Relaxed structures from a DFT study of the aqueous cleavage of the Si-N bond of Si(NHSiH3)2F-NHSiH3 (a cluster model of silicon nitride) by NH3; 3 further explicit waters

They can include metastable forms and fragments. Learned potentials proposed many of the starting structures.

The reactants' complex (1 F, 21 H, 4 N, 3 O and 4 Si atoms, singlet), relaxed in B3LYP-D4 in a continuum of water:
33
pbc="F F F"
F -1.227 -0.698 -1.385
Si -0.025 0.377 -1.094
N -0.047 0.771 0.555
Si -0.169 2.346 1.261
N -0.328 1.74 -2.069
Si 0.828 2.598 -3.038
N 1.449 -0.365 -1.511
Si 2.893 -0.413 -0.547
N -0.093 -3.239 0.2
O -0.08 -1.596 2.351
O -2.448 -0.407 2.915
O -3.58 -0.631 0.379
H -0.008 -0.01 1.227
H -1.498 2.975 1.042
H 0.049 2.2 2.721
H 0.852 3.27 0.705
H -1.282 2.105 -2.088
H 0.213 3.886 -3.437
H 1.208 1.854 -4.268
H 2.071 2.855 -2.27
H 1.506 -0.835 -2.416
H 2.762 -1.304 0.634
H 3.248 0.939 -0.052
H 3.984 -0.926 -1.41
H -0.059 -2.258 1.581
H -3.181 -0.546 1.277
H -0.383 -4.204 0.372
H -1.59 -0.888 2.804
H 0.626 -1.856 2.959
H -2.949 -0.924 3.564
H -2.819 -0.688 -0.221
H -0.744 -2.848 -0.486
H 0.821 -3.281 -0.257

The products' complex (1 F, 21 H, 4 N, 3 O and 4 Si atoms, singlet), relaxed in B3LYP-D4 in a continuum of water:
33
pbc="F F F"
F 1.312 0.085 -2.121
Si -0.057 -0.002 -1.046
N 0.078 -1.733 -1.017
Si 1.344 -2.68 -1.702
N 0.755 1.048 0.071
Si 2.382 1.605 -0.041
N -0.531 -1.223 2.692
Si 0.922 -2.157 2.491
N -1.61 -0.077 0.125
O -1.065 0.702 -2.218
O -1.969 3.243 -1.709
O -2.474 2.683 0.927
H -0.605 -2.265 -0.481
H 1.406 -2.614 -3.186
H 2.694 -2.33 -1.188
H 1.078 -4.097 -1.332
H 0.289 1.276 0.946
H 2.662 2.377 1.201
H 3.389 0.516 -0.126
H 2.62 2.515 -1.193
H -1.317 -1.708 3.131
H 0.589 -3.365 1.7
H 1.53 -2.616 3.773
H 1.924 -1.327 1.787
H -1.983 0.854 0.372
H -1.345 -0.538 1.019
H -0.419 -0.318 3.155
H -2.384 -0.61 -0.282
H -0.626 0.805 -3.075
H -1.627 2.34 -1.925
H -1.209 3.833 -1.827
H -2.332 2.988 -0.003
H -3.423 2.792 1.084

An intermediate (1 F, 21 H, 4 N, 3 O and 4 Si atoms, singlet), relaxed in B3LYP-D4 in a continuum of water:
33
pbc="F F F"
F 0.979 -1.577 -0.518
Si 0.553 0.01 0.198
N 0.671 0.674 -1.442
Si 1.478 -0.111 -2.759
N -0.966 -0.698 0.682
Si -1.471 -2.321 0.44
N 1.992 -0.126 1.179
Si 3.085 -1.451 1.246
N -2.214 0.834 -1.956
O 0.067 1.58 0.913
O -2.391 2.493 0.301
O -0.504 1.423 3.583
H -1.179 0.659 -1.89
H 2.85 -0.596 -2.457
H 0.695 -1.248 -3.304
H 1.604 0.898 -3.848
H -1.604 -0.109 1.212
H -0.603 -3.346 1.08
H -2.822 -2.453 1.056
H -1.613 -2.701 -0.992
H 2.159 0.619 1.852
H 3.816 -1.708 -0.022
H 2.464 -2.739 1.658
H 4.11 -1.119 2.277
H -2.726 -0.052 -1.918
H -2.472 1.437 -1.139
H -2.434 1.315 -2.834
H 0.723 2.285 0.814
H -0.187 0.551 3.859
H -1.483 2.194 0.584
H -0.284 1.47 2.618
H 0.692 1.693 -1.492
H -2.982 2.222 1.019

An intermediate (1 F, 21 H, 4 N, 3 O and 4 Si atoms, singlet), relaxed in B3LYP-D4 in a continuum of water:
33
pbc="F F F"
F -1.322 -0.834 1.243
Si 0.152 -0.431 0.429
N 0.592 0.641 1.72
Si -0.319 0.926 3.157
N 0.607 -2.107 0.417
Si -0.346 -3.415 1.016
N 1.855 0.046 -0.559
Si 1.819 -0.268 -2.328
N -3.226 -0.444 -1.345
O -0.64 0.204 -0.901
O 2.099 2.971 -0.387
O -0.536 2.894 -1.144
H 1.464 1.161 1.658
H -0.53 -0.292 3.983
H -1.657 1.526 2.909
H 0.458 1.895 3.977
H -3.361 -1.454 -1.261
H -1.658 -3.557 0.33
H 0.427 -4.662 0.764
H -0.616 -3.348 2.476
H 2.658 -0.412 -0.113
H 1.078 -1.512 -2.606
H 3.226 -0.433 -2.769
H 1.23 0.903 -3.001
H -3.857 -0.009 -0.667
H -3.564 -0.178 -2.272
H -1.615 -0.045 -1.026
H -1.114 3.256 -0.456
H -0.616 1.907 -1.054
H 2.617 3.336 -1.12
H 1.512 -2.381 0.043
H 2.026 1.064 -0.436
H 1.155 3.05 -0.677

An intermediate (1 F, 21 H, 4 N, 3 O and 4 Si atoms, singlet), relaxed in B3LYP-D4 in a continuum of water:
33
pbc="F F F"
F -1.943 -1.287 0.43
Si -0.452 -0.449 0.093
N 1.082 0.451 -0.164
Si 2.272 0.269 -1.382
N -0.723 -0.744 -1.662
Si -1.942 -1.718 -2.36
N -1.566 1.24 0.024
Si -0.803 2.659 -0.765
N 0.45 -2.206 0.319
O -0.285 -0.192 1.851
O 0.259 2.209 3.02
O 2.057 -1.072 2.924
H 1.446 0.895 0.677
H 3.453 1.099 -1.023
H 1.795 0.707 -2.724
H 2.749 -1.135 -1.565
H -0.267 -0.115 -2.319
H -3.344 -1.242 -2.158
H -1.724 -1.757 -3.834
H -1.905 -3.121 -1.865
H -1.845 1.481 0.982
H 0.217 3.235 0.127
H -0.282 2.277 -2.088
H -1.885 3.661 -0.957
H 1.177 -2.174 1.04
H -0.209 -2.94 0.591
H -2.44 0.997 -0.454
H 0.894 -2.516 -0.549
H -1.024 -0.573 2.345
H 0.064 1.34 2.588
H 0.768 1.979 3.81
H 2.747 -0.555 2.483
H 1.209 -0.706 2.568

An intermediate (1 F, 21 H, 4 N, 3 O and 4 Si atoms, singlet), relaxed in B3LYP-D4 in a continuum of water:
33
pbc="F F F"
F -0.162 1.962 -0.009
Si -0.537 0.272 0.047
N -1.949 0.551 -0.925
Si -2.428 2.067 -1.595
N -0.948 -1.711 0.087
Si -0.479 -2.614 -1.393
N -0.577 0.322 1.781
Si -0.314 1.717 2.76
N 2.266 1.667 -2.126
O 0.888 -0.173 -0.706
O 0.805 -2.935 2.119
O 2.711 -1.425 0.846
H -2.578 -0.222 -1.132
H -2.752 3.103 -0.579
H -1.419 2.652 -2.517
H -3.665 1.817 -2.385
H 0.638 -2.564 2.998
H -0.73 -1.79 -2.59
H -1.332 -3.827 -1.452
H 0.933 -3.016 -1.27
H -1.937 -1.86 0.319
H -0.457 1.283 4.178
H -1.297 2.807 2.527
H 1.042 2.307 2.61
H 3.101 -0.747 1.417
H 2.733 2.353 -1.528
H 2.069 -0.935 0.266
H 1.632 2.193 -2.732
H 1.393 0.546 -1.214
H 1.553 -2.399 1.754
H -0.423 -2.133 0.878
H 2.987 1.266 -2.731
H -0.766 -0.533 2.298

An intermediate (1 F, 21 H, 4 N, 3 O and 4 Si atoms, singlet), relaxed in B3LYP-D4 in a continuum of water:
33
pbc="F F F"
F -0.673 1.692 0.793
Si -0.24 0.056 0.261
N 0.135 -1.611 -0.287
Si 1.627 -2.454 -0.286
N -0.896 0.641 -1.563
Si -0.478 -0.438 -2.933
N 1.409 0.679 -0.106
Si 2.056 2.211 0.292
N 0.247 -0.308 2.154
O -1.889 -0.426 0.646
O -3.454 -2.201 -0.65
O -0.79 3.01 3.175
H -0.669 -2.238 -0.283
H 2.602 -1.893 -1.263
H 2.331 -2.457 1.031
H 1.372 -3.871 -0.659
H -1.914 0.762 -1.513
H -1.274 -1.675 -2.846
H 0.976 -0.667 -2.964
H -0.868 0.287 -4.171
H 1.254 -0.446 2.268
H 1.989 2.49 1.753
H 3.493 2.233 -0.105
H 1.418 3.38 -0.384
H -0.215 -1.158 2.485
H 1.941 0.184 -0.819
H -2.436 0.314 0.941
H -0.022 0.443 2.795
H -2.862 -1.54 -0.203
H -3.028 -2.371 -1.503
H -0.754 2.557 2.307
H -0.522 1.582 -1.727
H 0.134 3.232 3.364

A reactant or product on its own (1 F, 10 H, 3 N and 3 Si atoms, singlet), relaxed in B3LYP-D4 in a continuum of water:
17
pbc="F F F"
N 0.278 2.152 -0.174
Si 0.258 0.637 -0.934
F 0.931 0.739 -2.42
N -1.329 0.046 -1.132
Si -2.032 -1.333 -0.347
N 1.212 -0.463 -0.044
Si 1.713 -0.325 1.612
H -0.57 2.707 -0.086
H 1.115 2.729 -0.129
H -1.94 0.539 -1.785
H -1.41 -2.613 -0.777
H -1.893 -1.248 1.129
H -3.471 -1.362 -0.702
H 1.537 -1.299 -0.533
H 2.311 -1.625 2.005
H 2.727 0.743 1.816
H 0.563 -0.024 2.499
